Relaxed point defects in ZnAlSAs (Pmn21)

Each is one defect in a periodic cell, named by the atoms that it adds and removes. Nearby atoms may have rearranged, and its site needn't be the most stable one. Unless it was free, the lattice is the bulk crystal's, which may come from another functional.

One interstitial As atom (Al12As13S12Zn12, charge -3), loosely relaxed in r2SCAN+rVV10:
49
Lattice="0 7.7728 -5.5073 0 7.7728 5.5073 11.7661 0 0" pbc="T T T"
S 1.964 8.688 -4.06
S 5.846 8.683 -4.024
S 9.833 8.691 -4.031
Al 1.989 10.763 -3.027
Al 9.787 10.716 -2.891
Zn 2.002 6.666 -2.793
Zn 9.799 6.67 -2.775
Al 5.916 10.663 -2.847
Zn 5.919 6.7 -2.732
As 3.875 10.711 -1.569
As 0.077 10.752 -1.627
S 0.061 6.778 -1.477
As 11.686 2.827 -1.416
As 3.946 2.873 -1.362
S 3.908 6.81 -1.421
S 7.883 6.819 -1.386
As 7.868 10.61 -1.438
As 7.837 3.05 -1.142
Zn 0.393 8.807 -0.321
Zn 3.571 8.809 -0.183
Al 3.982 4.93 -0.08
Al 11.704 4.906 -0.124
Al 11.709 12.608 -0.076
Zn 8.301 8.712 -0.04
Al 3.97 12.6 -0.048
Zn 0.013 0.983 0.097
Zn 3.903 0.981 0.09
Zn 7.839 0.979 0.108
Al 7.856 5.055 0.098
Al 7.836 12.475 0.146
S 10.428 8.778 1.026
As 1.954 5.015 1.208
As 1.956 12.547 1.276
As 5.863 5.014 1.446
As 9.848 5.078 1.426
S 5.111 8.751 1.372
As 9.842 12.418 1.449
S 1.887 8.679 1.481
As 5.842 12.445 1.479
As 7.773 8.536 2.237
Al 9.623 10.248 2.692
Al 1.949 10.589 2.742
Zn 9.679 7.096 2.846
Al 5.994 10.328 2.756
Zn 1.929 6.767 2.874
Zn 5.905 7.002 2.857
S 11.723 6.821 4.245
S 3.9 6.799 4.268
S 7.783 6.636 4.622

One interstitial As atom (Al12As13S12Zn12, charge +2, atomic moments summing to 0.6 μB), loosely relaxed in r2SCAN+rVV10:
49
Lattice="0 7.7728 -5.5073 0 7.7728 5.5073 11.7661 0 0" pbc="T T T"
S 1.96 8.733 -4.069
S 5.843 8.741 -4.094
S 9.827 8.728 -4.082
Zn 5.783 6.812 -2.79
Zn 9.87 6.793 -2.774
Al 5.889 10.581 -2.753
Al 1.962 10.667 -2.847
Zn 1.948 6.821 -2.704
Al 9.803 10.564 -2.732
S 7.818 6.912 -1.577
As 7.849 2.734 -1.496
As 0.004 2.888 -1.411
As 3.926 2.895 -1.416
S 3.909 6.9 -1.353
As 7.841 10.646 -1.372
As 0.03 10.664 -1.412
As 3.899 10.677 -1.423
S 11.758 6.895 -1.349
Al 7.748 4.88 -0.553
Al 0.065 4.957 -0.177
Al 3.851 4.962 -0.181
Al 3.897 12.666 -0.054
Al 0.033 12.66 -0.05
Al 7.843 12.669 -0.023
Zn 0.029 1.04 0.105
Zn 3.881 1.039 0.086
Zn 7.845 8.712 0.065
Zn 0.047 8.778 0.076
Zn 3.88 8.792 0.063
Zn 7.835 1.009 0.191
As 1.964 4.939 1.335
As 5.861 12.656 1.326
As 9.826 12.654 1.32
As 5.813 4.845 1.365
As 9.909 4.824 1.397
S 1.965 8.721 1.447
S 5.836 8.688 1.414
S 9.862 8.687 1.427
As 1.965 12.686 1.365
As 7.901 6.169 1.498
Al 5.845 10.634 2.642
Al 9.852 10.644 2.648
Al 1.964 10.665 2.683
Zn 1.97 6.823 2.819
Zn 5.747 6.891 2.966
Zn 9.971 6.889 2.996
S 0.09 6.866 4.268
S 3.859 6.865 4.252
S 7.848 6.881 4.325

One interstitial As atom (Al12As13S12Zn12, charge -2, atomic moments summing to 0.6 μB), loosely relaxed in r2SCAN+rVV10:
49
Lattice="0 7.7728 -5.5073 0 7.7728 5.5073 11.7661 0 0" pbc="T T T"
S 1.975 8.691 -4.066
S 5.863 8.668 -4.046
S 9.85 8.685 -4.048
Al 2.005 10.722 -2.965
Al 5.922 10.653 -2.882
Al 9.835 10.71 -2.92
Zn 2.015 6.702 -2.779
Zn 9.847 6.676 -2.785
Zn 5.922 6.699 -2.738
As 0.07 10.703 -1.574
S 0.069 6.786 -1.454
As 3.927 10.683 -1.53
As 7.896 10.657 -1.514
As 11.683 2.844 -1.417
S 3.939 6.806 -1.401
S 7.91 6.774 -1.432
As 3.912 2.921 -1.332
As 7.841 3.002 -1.163
Zn 8.261 8.717 -0.198
Zn 0.303 8.773 -0.219
Al 11.748 4.907 -0.115
Zn 3.722 8.771 -0.143
Al 11.74 12.621 -0.097
Al 3.952 4.948 -0.037
Al 3.941 12.592 -0.033
Zn 0.028 0.98 0.077
Zn 3.912 0.985 0.075
Zn 7.858 0.982 0.132
Al 7.879 5.023 0.07
Al 7.857 12.501 0.075
S 10.325 8.722 1.175
As 1.955 4.999 1.282
As 1.949 12.568 1.304
As 5.882 4.992 1.414
As 9.866 5.055 1.395
S 1.921 8.697 1.441
As 5.866 12.484 1.419
As 9.847 12.462 1.393
S 5.02 8.683 1.677
As 7.571 8.621 1.999
Al 9.623 10.355 2.677
Al 1.936 10.602 2.741
Zn 9.593 7.036 2.803
Al 5.948 10.462 2.799
Zn 1.914 6.798 2.883
Zn 5.942 6.837 2.967
S 11.707 6.828 4.229
S 3.881 6.779 4.297
S 7.825 6.691 4.511

One interstitial Zn atom (Al12As12S12Zn13, charge +2), relaxed in r2SCAN+rVV10:
49
Lattice="0 7.7728 -5.5073 0 7.7728 5.5073 11.7661 0 0" pbc="T T T"
S 5.877 8.647 -4.108
S 1.962 8.684 -4.093
S 9.812 8.651 -4.107
Al 5.811 10.548 -2.852
Al 1.96 10.618 -2.859
Al 9.875 10.554 -2.851
Zn 1.96 6.78 -2.717
Zn 5.859 6.758 -2.688
Zn 9.829 6.761 -2.689
As 7.845 2.826 -1.478
As 0.005 2.839 -1.426
As 3.913 2.841 -1.427
S 7.845 6.846 -1.357
As 0.021 10.626 -1.426
As 3.9 10.628 -1.427
As 7.843 10.611 -1.439
S 0.008 6.834 -1.339
S 3.913 6.838 -1.34
Al 0.085 4.888 -0.159
Al 3.826 4.89 -0.163
Al 7.843 4.867 -0.202
Al 0.021 12.65 -0.092
Al 3.904 12.65 -0.093
Zn 3.886 8.741 0.05
Al 7.847 12.653 0.045
Zn 0.024 0.96 0.062
Zn 3.898 0.96 0.061
Zn 7.845 1.056 0.118
Zn 0.032 8.736 0.051
Zn 7.841 8.657 0.124
As 1.958 4.897 1.342
As 5.846 4.853 1.274
As 9.833 4.859 1.281
As 1.962 12.659 1.326
As 5.846 12.651 1.336
As 9.845 12.654 1.337
S 1.959 8.686 1.421
S 5.87 8.698 1.393
S 9.815 8.696 1.393
Zn 7.824 4.923 2.707
Al 1.959 10.632 2.654
Al 5.857 10.63 2.666
Al 9.831 10.63 2.663
Zn 1.962 6.795 2.807
Zn 5.761 6.834 2.787
Zn 9.927 6.833 2.789
S 0.023 6.822 4.178
S 3.901 6.822 4.176
S 7.845 6.818 4.179

One interstitial Al atom (Al13As12S12Zn12, charge +3), loosely relaxed in r2SCAN+rVV10:
49
Lattice="0 7.7728 -5.5073 0 7.7728 5.5073 11.7661 0 0" pbc="T T T"
S 1.977 8.696 -4.05
S 5.83 8.694 -4.05
S 9.793 8.793 -4.128
Al 1.974 10.647 -2.823
Al 5.841 10.645 -2.823
Zn 1.987 6.787 -2.659
Zn 5.839 6.784 -2.66
Zn 9.789 6.657 -2.584
Al 9.792 10.656 -2.624
As 3.905 2.857 -1.368
As 7.819 2.9 -1.435
As 11.757 2.902 -1.433
As 0.04 10.648 -1.381
As 3.908 10.647 -1.399
As 7.775 10.647 -1.384
S 3.912 6.851 -1.307
S 7.829 6.888 -1.333
S 11.755 6.886 -1.338
Al 3.907 4.918 -0.084
Al 0.08 5.005 -0.067
Al 7.732 5.005 -0.067
Al 0.025 12.669 -0.06
Al 3.907 12.663 -0.064
Al 7.791 12.665 -0.059
Zn 0.168 0.882 0.045
Zn 7.624 0.88 0.031
Al 9.784 2.836 -0.027
Zn 3.9 0.943 0.079
Zn 0.019 8.766 0.096
Zn 3.901 8.755 0.065
Zn 7.8 8.769 0.097
As 9.788 4.893 1.328
As 9.791 12.717 1.286
As 1.975 4.899 1.355
As 5.838 4.895 1.354
S 1.951 8.685 1.448
S 5.86 8.685 1.442
S 9.792 8.667 1.417
As 1.951 12.687 1.368
As 5.864 12.684 1.366
Al 9.791 10.66 2.533
Al 2.059 10.632 2.609
Al 5.749 10.63 2.606
Zn 1.997 6.781 2.83
Zn 5.814 6.779 2.825
Zn 9.787 6.89 2.926
S 0.003 6.815 4.158
S 3.906 6.83 4.207
S 7.804 6.81 4.157

S in place of one Al atom (Al11As12S13Zn12, charge +1), loosely relaxed in r2SCAN+rVV10:
48
Lattice="0 7.7728 -5.5073 0 7.7728 5.5073 11.7661 0 0" pbc="T T T"
S 2.016 8.691 -4.123
S 5.882 8.68 -4.1
S 9.743 8.695 -4.122
Al 1.951 10.523 -2.769
Al 9.814 10.529 -2.771
Al 5.883 10.615 -2.847
Zn 1.921 6.822 -2.662
Zn 5.873 6.784 -2.675
Zn 9.84 6.825 -2.664
S 11.762 7.181 -1.512
As 3.946 2.865 -1.446
As 7.807 2.865 -1.448
As 3.931 10.643 -1.418
As 7.834 10.645 -1.419
As -0.001 10.727 -1.401
As 11.763 2.759 -1.319
S 3.906 6.858 -1.314
S 7.85 6.86 -1.323
Al 3.936 4.895 -0.153
Al 7.828 4.897 -0.159
Al 3.901 12.673 -0.081
Al 7.858 12.673 -0.078
Al 11.763 12.714 -0.056
Zn 3.95 0.964 0.019
Zn 7.814 0.964 0.017
S 0.005 4.658 0.064
Zn 3.904 8.764 0.096
Zn 7.858 8.764 0.093
Zn 11.759 8.824 0.051
Zn 11.761 0.882 0.192
As 5.883 4.889 1.332
As 1.952 12.712 1.349
As 5.877 12.706 1.3
As 9.807 12.714 1.349
As 1.963 4.791 1.382
As 9.802 4.794 1.373
S 5.881 8.702 1.423
S 1.918 8.745 1.463
S 9.839 8.746 1.467
Al 5.876 10.673 2.613
Al 1.986 10.707 2.69
Al 9.771 10.711 2.693
Zn 1.914 6.815 2.794
Zn 5.882 6.786 2.809
Zn 9.847 6.811 2.792
S 3.895 6.813 4.129
S 7.867 6.811 4.13
S 11.763 6.861 4.175

As in place of one Zn atom (Al12As13S12Zn11, charge +3), loosely relaxed in r2SCAN+rVV10:
48
Lattice="0 7.7728 -5.5073 0 7.7728 5.5073 11.7661 0 0" pbc="T T T"
S 1.885 8.729 -4.108
S 5.88 8.67 -4.057
S 9.858 8.723 -4.089
Al 5.88 10.648 -2.874
Al 1.94 10.734 -2.796
Al 9.815 10.73 -2.799
Zn 5.882 6.736 -2.701
Zn 1.947 6.723 -2.617
Zn 9.796 6.727 -2.617
As 0.008 2.962 -1.496
As 3.949 2.882 -1.39
As 7.831 2.875 -1.388
S 3.918 6.849 -1.356
As 3.929 10.59 -1.447
As 7.828 10.592 -1.443
As 11.76 10.677 -1.401
S 7.835 6.847 -1.343
S 11.757 6.866 -1.315
Al 3.941 4.93 -0.088
Al 7.822 4.922 -0.084
Al 3.932 12.613 -0.091
Al 7.834 12.621 -0.096
Zn 4.031 0.961 0.005
Zn 7.74 0.959 0.014
As 11.761 1.023 0.045
Al 0 5 0.015
Al 11.764 12.637 0.011
Zn 3.959 8.724 0.068
Zn 7.806 8.728 0.071
Zn 11.759 8.778 0.087
As 1.978 4.935 1.338
As 5.88 4.913 1.329
As 9.788 4.933 1.337
As 5.882 12.628 1.319
S 1.969 8.694 1.409
S 5.881 8.679 1.446
S 9.796 8.699 1.414
As 1.966 12.664 1.368
As 9.789 12.675 1.359
Al 2.085 10.594 2.641
Al 9.697 10.607 2.641
Al 5.891 10.622 2.671
Zn 2.084 6.828 2.796
Zn 5.883 6.771 2.83
Zn 9.692 6.828 2.797
S 3.927 6.81 4.213
S 7.839 6.813 4.206
S 0.002 6.91 4.212

Zn in place of one S atom (Al12As12S11Zn13, charge +4), loosely relaxed in r2SCAN+rVV10:
48
Lattice="0 7.7728 -5.5073 0 7.7728 5.5073 11.7661 0 0" pbc="T T T"
S 9.773 8.675 -4.053
S 1.994 8.699 -4.048
S 5.884 8.681 -4.038
Al 2.037 10.626 -2.788
Al 5.885 10.632 -2.842
Al 9.73 10.605 -2.796
Zn 5.885 6.77 -2.679
Zn 1.99 6.806 -2.648
Zn 9.779 6.785 -2.645
As 11.764 10.643 -1.508
As 3.975 2.843 -1.377
As 7.779 2.826 -1.387
As 11.761 2.897 -1.427
S 0.003 6.783 -1.368
As 3.954 10.642 -1.39
As 7.817 10.635 -1.391
S 3.926 6.817 -1.325
S 7.841 6.804 -1.323
Al 3.978 4.883 -0.095
Al 7.789 4.863 -0.101
Zn 7.607 8.708 -0.053
Zn 11.761 8.712 -0.14
Al 3.97 12.647 -0.072
Al 7.792 12.634 -0.065
Al 0.006 5.003 0.022
Zn 4.128 8.717 -0.038
Zn 3.965 0.997 0.121
Zn 7.8 0.985 0.115
Al 11.762 12.26 0.199
Zn -0.001 1.35 0.434
As 1.991 4.831 1.312
As 9.776 4.803 1.297
As 2.004 12.745 1.322
As 9.756 12.719 1.332
As 5.885 4.898 1.362
As 5.878 12.662 1.367
S 5.878 8.646 1.485
S 1.946 8.724 1.451
S 9.858 8.688 1.48
Zn 2.518 6.72 2.559
Zn 9.231 6.68 2.554
Zn 0.029 8.716 2.713
Al 5.876 10.634 2.657
Al 9.667 10.734 2.713
Al 2.096 10.768 2.712
Zn 5.879 6.737 2.877
S 7.785 6.834 4.261
S 3.978 6.854 4.259

Zn in place of one S atom (Al12As12S11Zn13, charge -2), relaxed in r2SCAN+rVV10:
48
Lattice="0 7.7728 -5.5073 0 7.7728 5.5073 11.7661 0 0" pbc="T T T"
Zn 11.758 8.15 -4.861
S 5.917 8.752 -4.102
S 2.109 8.711 -3.922
S 9.694 8.808 -3.898
Al 5.861 10.701 -2.86
Al 1.958 10.702 -2.814
Al 9.831 10.791 -2.771
Zn 5.888 6.828 -2.714
Zn 9.77 6.766 -2.685
Zn 2.007 6.731 -2.628
As 3.925 2.832 -1.484
As 7.888 2.896 -1.528
As 7.802 10.797 -1.461
As 11.736 2.595 -1.425
As 3.931 10.694 -1.404
As 0.034 10.88 -1.374
S 3.972 6.849 -1.312
S 11.765 6.818 -1.331
S 7.813 6.86 -1.332
Al 11.754 4.759 -0.177
Al 3.929 4.862 -0.15
Al 0.283 13.278 -0.249
Al 7.828 4.881 -0.14
Zn 7.75 8.865 -0.063
Al 7.914 12.785 -0.079
Zn 3.938 0.956 0.04
Zn 7.917 1.036 0.013
Zn 0.027 8.857 -0.015
Al 3.974 12.699 -0.03
Zn 3.839 8.781 0.074
As 1.968 4.843 1.209
As 9.782 4.928 1.236
S 9.7 8.828 1.181
As 9.97 12.776 1.207
As 5.867 4.915 1.272
As 5.956 12.703 1.339
S 1.922 8.596 1.429
S 5.852 8.71 1.381
As 2.011 12.643 1.38
Al 9.874 10.686 2.532
Zn 9.772 6.918 2.617
Al 1.909 10.552 2.641
Al 5.896 10.64 2.631
Zn 5.852 6.786 2.811
Zn 1.71 6.36 3.081
Zn 11.53 7.571 3.934
S 7.791 6.904 4.123
S 3.952 6.81 4.177

Zn in place of one S atom (Al12As12S11Zn13, charge -4), loosely relaxed in r2SCAN+rVV10:
48
Lattice="0 7.7728 -5.5073 0 7.7728 5.5073 11.7661 0 0" pbc="T T T"
Zn 11.742 7.954 -4.941
S 5.876 8.73 -4.055
S 2.089 8.707 -3.92
S 9.67 8.73 -3.922
Al 1.91 10.697 -2.817
Al 5.884 10.694 -2.836
Al 9.858 10.718 -2.811
Zn 1.986 6.686 -2.67
Zn 9.783 6.698 -2.677
Zn 5.882 6.784 -2.684
As 3.897 2.822 -1.465
As 7.859 2.846 -1.467
As 11.751 2.65 -1.386
As 3.929 10.738 -1.449
As 7.839 10.743 -1.443
As 0.004 10.789 -1.357
S 3.962 6.822 -1.307
S 7.811 6.838 -1.313
S 11.762 6.886 -1.333
Al 0.011 13.342 -0.507
Al 11.748 4.83 -0.241
Al 3.906 4.845 -0.113
Al 7.862 4.862 -0.119
Zn 0 8.831 0.027
Zn 3.887 8.831 0.011
Zn 7.884 8.834 0.02
Al 3.891 12.688 0.003
Al 7.88 12.718 -0.015
Zn 3.883 0.948 0.057
Zn 7.866 0.988 0.069
As 1.943 4.874 1.231
As 9.812 4.897 1.246
As 5.885 4.901 1.278
S 2.014 8.693 1.33
S 9.755 8.698 1.344
As 1.865 12.639 1.297
As 9.906 12.661 1.277
S 5.885 8.695 1.383
As 5.891 12.649 1.371
Al 1.892 10.59 2.612
Al 9.863 10.615 2.606
Al 5.879 10.599 2.677
Zn 5.89 6.769 2.826
Zn 1.774 6.353 3.165
Zn 10.031 6.417 3.151
Zn 0.052 7.851 3.725
S 4.002 6.798 4.202
S 7.78 6.848 4.203

Zn in place of one S atom (Al12As12S11Zn13, charge +3, atomic moments summing to 0.5 μB), loosely relaxed in r2SCAN+rVV10:
48
Lattice="0 7.7728 -5.5073 0 7.7728 5.5073 11.7661 0 0" pbc="T T T"
S 1.98 8.708 -4.076
S 5.883 8.692 -4.065
S 9.784 8.694 -4.077
Al 2.016 10.634 -2.807
Al 5.883 10.629 -2.837
Al 9.747 10.621 -2.809
Zn 5.884 6.785 -2.685
Zn 1.972 6.822 -2.647
Zn 9.795 6.81 -2.644
As 0 2.899 -1.501
As 11.764 10.611 -1.493
As 3.944 2.871 -1.404
As 7.814 2.861 -1.41
As 3.939 10.633 -1.397
As 7.825 10.628 -1.396
S 0.001 6.802 -1.338
S 3.923 6.836 -1.324
S 7.844 6.83 -1.322
Al 3.962 4.901 -0.088
Al 7.802 4.89 -0.093
Al 3.963 12.66 -0.093
Al 7.805 12.652 -0.089
Al 0.003 4.936 -0.027
Zn 0.005 8.723 -0.033
Zn 4.027 8.726 0.027
Zn 7.732 8.722 0.027
Zn 3.954 1.002 0.087
Zn 7.81 0.996 0.084
Al 0 12.303 0.151
Zn 11.765 1.266 0.298
As 9.789 4.833 1.306
As 1.974 4.854 1.318
As 5.882 12.68 1.344
As 9.764 12.743 1.321
As 2.002 12.757 1.315
As 5.883 4.897 1.357
S 1.918 8.737 1.443
S 5.881 8.687 1.459
S 9.86 8.717 1.455
Zn 9.431 6.725 2.642
Zn 2.317 6.746 2.66
Al 2.05 10.732 2.663
Al 5.878 10.656 2.662
Al 9.714 10.716 2.665
Zn 5.882 6.775 2.829
Zn 0.009 8.217 3.106
S 7.802 6.847 4.22
S 3.966 6.857 4.221

Zn in place of one S atom (Al12As12S11Zn13, charge -1, atomic moments summing to 0.5 μB), relaxed in r2SCAN+rVV10:
48
Lattice="0 7.7728 -5.5073 0 7.7728 5.5073 11.7661 0 0" pbc="T T T"
Zn 11.758 8.118 -4.857
S 5.881 8.739 -4.103
S 2.062 8.742 -3.915
S 9.704 8.764 -3.909
Al 5.877 10.699 -2.879
Al 1.945 10.741 -2.788
Al 9.817 10.76 -2.781
Zn 5.882 6.823 -2.715
Zn 2.007 6.762 -2.616
Zn 9.757 6.774 -2.622
As 3.92 2.85 -1.485
As 7.857 2.859 -1.487
As 0.001 2.513 -1.416
As 3.947 10.733 -1.443
As 7.808 10.745 -1.448
As 0.002 10.95 -1.366
S -0.001 6.798 -1.313
S 3.972 6.854 -1.317
S 7.793 6.856 -1.319
Al 11.765 4.722 -0.16
Al 3.943 4.873 -0.146
Al 7.823 4.878 -0.142
Al 3.921 12.721 -0.063
Al 7.855 12.739 -0.072
Zn 3.901 0.98 0.04
Zn 7.871 0.996 0.042
Zn 3.97 8.82 -0.008
Zn 7.787 8.829 -0.018
Zn 0.007 8.885 -0.047
Al 0.02 13.201 -0.009
As 1.978 4.862 1.217
As 9.788 4.885 1.224
S 9.753 8.764 1.236
As 5.88 4.923 1.278
S 2.008 8.74 1.259
As 5.892 12.705 1.331
S 5.882 8.702 1.398
As 1.965 12.683 1.372
As 9.814 12.702 1.359
Zn 9.841 6.828 2.641
Al 1.924 10.584 2.628
Al 5.887 10.642 2.629
Al 9.851 10.599 2.617
Zn 1.897 6.782 2.658
Zn 5.874 6.778 2.83
Zn 11.753 7.474 3.903
S 3.909 6.844 4.146
S 7.848 6.866 4.136

Zn in place of one S atom (Al12As12S11Zn13, charge -3, atomic moments summing to 0.4 μB), loosely relaxed in r2SCAN+rVV10:
48
Lattice="0 7.7728 -5.5073 0 7.7728 5.5073 11.7661 0 0" pbc="T T T"
Zn 11.763 7.994 -4.794
S 5.884 8.72 -4.076
S 2.105 8.717 -3.89
S 9.671 8.737 -3.887
Al 1.938 10.712 -2.796
Al 5.88 10.672 -2.841
Al 9.836 10.731 -2.791
Zn 1.999 6.683 -2.654
Zn 9.77 6.693 -2.658
Zn 5.884 6.788 -2.69
As 3.892 2.817 -1.482
As 7.879 2.842 -1.486
As 11.757 2.573 -1.416
As 3.941 10.714 -1.422
As 7.824 10.737 -1.433
As 0.007 10.856 -1.368
S 0 6.827 -1.326
S 3.963 6.809 -1.307
S 7.807 6.825 -1.309
Al 0.047 13.344 -0.409
Al 11.758 4.757 -0.198
Al 3.911 4.831 -0.12
Al 7.851 4.847 -0.12
Zn 3.888 0.944 0.047
Zn 0.006 8.843 -0.014
Zn 3.894 8.793 0.02
Zn 7.857 8.818 0.007
Al 3.92 12.689 -0.011
Al 7.865 12.718 -0.026
Zn 7.888 0.982 0.054
As 1.957 4.873 1.247
As 5.88 4.879 1.277
As 9.803 4.896 1.255
S 1.993 8.658 1.334
S 9.762 8.698 1.304
As 1.891 12.651 1.287
As 9.904 12.684 1.258
S 5.882 8.684 1.387
As 5.898 12.653 1.375
Al 1.894 10.58 2.593
Al 9.873 10.612 2.576
Al 5.886 10.596 2.671
Zn 5.879 6.753 2.809
Zn 1.807 6.552 3.032
Zn 9.925 6.642 2.975
Zn 11.752 7.742 3.913
S 3.996 6.796 4.187
S 7.765 6.842 4.186

Zn in place of one As atom (Al12As11S12Zn13, charge +1), relaxed in r2SCAN+rVV10:
48
Lattice="0 7.7728 -5.5073 0 7.7728 5.5073 11.7661 0 0" pbc="T T T"
S 2.007 8.521 -4.156
S 5.913 8.686 -4.085
S 9.882 8.922 -3.902
Al 5.947 10.633 -2.87
Zn 1.921 6.566 -2.82
Al 2.132 10.289 -2.769
Zn 5.811 6.782 -2.651
Al 9.77 10.96 -2.698
Zn 9.763 6.933 -2.622
As 3.892 2.849 -1.44
As 0 2.89 -1.442
As 7.864 2.883 -1.443
S 0.036 6.742 -1.37
As 4.055 10.528 -1.392
As 7.825 10.73 -1.351
S 3.81 6.713 -1.313
S 7.787 6.893 -1.311
Zn 0.177 10.783 -1.298
Al 11.407 12.899 -0.176
Al 7.813 4.92 -0.118
Zn 0.304 8.606 -0.059
Al 3.872 12.594 -0.129
Zn 3.98 0.928 0.002
Al 0.005 4.849 -0.043
Al 3.856 4.8 0.003
Al 7.735 12.769 -0.043
Zn 7.91 1.053 0.122
Zn 11.742 1.087 0.13
Zn 4.009 8.634 0.077
Zn 7.877 8.797 0.076
As 1.772 12.465 1.081
As 5.876 4.892 1.326
As 9.778 5.046 1.298
S 9.964 8.852 1.254
As 5.772 12.685 1.356
As 9.654 12.811 1.418
As 1.874 4.69 1.508
S 2.06 8.588 1.454
S 5.941 8.682 1.457
Al 1.939 10.576 2.635
Al 9.824 10.708 2.638
Zn 9.804 6.971 2.73
Al 5.877 10.644 2.679
Zn 5.927 6.769 2.835
Zn 1.955 6.68 2.87
S 11.708 7.015 4.149
S 3.942 6.77 4.162
S 7.883 6.92 4.191

Zn in place of one As atom (Al12As11S12Zn13, charge -1), relaxed in r2SCAN+rVV10:
48
Lattice="0 7.7728 -5.5073 0 7.7728 5.5073 11.7661 0 0" pbc="T T T"
S 1.999 8.543 -4.218
S 5.893 8.708 -4.075
S 9.84 8.82 -4.029
Al 1.761 10.419 -2.962
Al 10.057 10.905 -2.89
Al 5.907 10.646 -2.798
Zn 1.945 6.698 -2.731
Zn 5.846 6.772 -2.711
Zn 9.807 6.934 -2.602
As 3.832 10.588 -1.504
As 7.975 10.706 -1.475
As 0.001 2.87 -1.425
As 3.927 2.882 -1.421
As 7.837 2.874 -1.41
S 3.9 6.804 -1.327
S 0.043 6.885 -1.313
S 7.782 6.898 -1.323
Zn 0.058 10.598 -1.272
Al 0.025 4.932 -0.127
Al 7.816 4.931 -0.12
Al 3.855 12.583 -0.108
Al 11.503 12.612 -0.052
Al 7.822 12.679 -0.06
Zn 3.966 0.948 0.008
Zn 11.735 0.955 0.04
Al 3.908 4.882 -0.045
Zn 7.88 1.009 0.115
Zn 3.935 8.754 0.05
Zn 7.896 8.835 0.057
Zn 0.261 8.814 0.169
As 9.795 5.053 1.219
As 5.89 4.894 1.336
As 1.863 12.598 1.259
As 5.822 12.645 1.305
As 1.936 4.814 1.352
S 5.917 8.714 1.414
S 9.837 8.751 1.432
As 9.682 12.79 1.477
S 2.11 8.591 1.581
Al 1.962 10.618 2.668
Al 5.885 10.644 2.676
Al 9.801 10.677 2.679
Zn 5.909 6.784 2.81
Zn 9.785 6.855 2.81
Zn 1.939 6.657 2.903
S 3.955 6.769 4.182
S 11.704 6.807 4.2
S 7.844 6.86 4.209

Zn in place of one As atom (Al12As11S12Zn13, charge -3), relaxed in r2SCAN+rVV10:
48
Lattice="0 7.7728 -5.5073 0 7.7728 5.5073 11.7661 0 0" pbc="T T T"
S 2.005 8.686 -4.134
S 5.884 8.721 -4.1
S 9.758 8.689 -4.127
Al 1.793 10.625 -2.782
Al 9.982 10.636 -2.781
Al 5.887 10.658 -2.791
Zn 1.949 6.828 -2.662
Zn 5.882 6.801 -2.713
Zn 9.828 6.823 -2.664
As 3.897 10.644 -1.476
As 7.875 10.66 -1.475
As 0.002 2.868 -1.425
As 3.919 2.882 -1.426
As 7.845 2.883 -1.429
Zn 0.006 10.608 -1.377
S 0.007 6.843 -1.297
S 3.954 6.881 -1.32
S 7.813 6.877 -1.325
Al 0.004 12.555 -0.182
Al 0.004 4.909 -0.102
Al 3.908 4.924 -0.096
Al 7.859 4.924 -0.098
Al 3.89 12.616 -0.066
Al 7.881 12.624 -0.063
Zn 3.914 0.959 0.035
Zn 7.853 0.961 0.037
Zn 11.76 0.99 0.087
Zn 3.888 8.812 0.073
Zn 7.868 8.816 0.064
Zn 11.746 8.901 0.094
As 1.975 4.881 1.303
As 5.884 4.884 1.297
As 9.794 4.889 1.296
As 5.885 12.661 1.323
S 5.881 8.714 1.436
As 1.944 12.719 1.361
As 9.829 12.717 1.36
S 2.025 8.659 1.523
S 9.732 8.658 1.524
Al 1.954 10.658 2.648
Al 5.882 10.652 2.685
Al 9.815 10.659 2.651
Zn 1.938 6.726 2.845
Zn 9.829 6.723 2.849
Zn 5.886 6.752 2.794
S 3.95 6.786 4.182
S 7.82 6.789 4.182
S 0.001 6.871 4.211

Zn in place of one As atom (Al12As11S12Zn13, charge -2, atomic moments summing to 0.4 μB), relaxed in r2SCAN+rVV10:
48
Lattice="0 7.7728 -5.5073 0 7.7728 5.5073 11.7661 0 0" pbc="T T T"
S 2.001 8.617 -4.172
S 5.889 8.714 -4.084
S 9.796 8.745 -4.087
Al 1.755 10.521 -2.881
Al 5.891 10.651 -2.787
Al 10.027 10.756 -2.847
Zn 1.953 6.76 -2.692
Zn 5.864 6.781 -2.716
Zn 9.821 6.878 -2.63
As 3.849 10.612 -1.49
As 7.928 10.682 -1.477
As 3.923 2.882 -1.424
As 7.841 2.884 -1.422
As 11.764 2.87 -1.425
S 3.931 6.839 -1.321
S 0.027 6.859 -1.307
S 7.798 6.884 -1.324
Zn 0.023 10.611 -1.312
Al 0.012 4.92 -0.119
Al 3.912 4.901 -0.067
Al 7.835 4.927 -0.104
Al 3.865 12.599 -0.089
Al 11.635 12.598 -0.116
Al 7.852 12.654 -0.064
Zn 3.944 0.956 0.024
Zn 7.866 0.993 0.074
Zn 11.749 0.975 0.062
Zn 3.915 8.778 0.066
Zn 7.889 8.824 0.059
Zn 0.159 8.856 0.13
As 1.954 4.849 1.321
As 5.887 4.891 1.325
As 9.797 4.962 1.262
As 1.902 12.661 1.317
As 5.851 12.651 1.307
S 5.903 8.718 1.423
As 9.757 12.756 1.417
S 9.79 8.704 1.473
S 2.07 8.618 1.558
Al 1.956 10.636 2.66
Al 5.882 10.651 2.679
Al 9.808 10.667 2.661
Zn 5.898 6.779 2.805
Zn 9.8 6.791 2.823
Zn 1.934 6.681 2.879
S 3.951 6.78 4.184
S 7.832 6.831 4.197
S 11.731 6.851 4.201
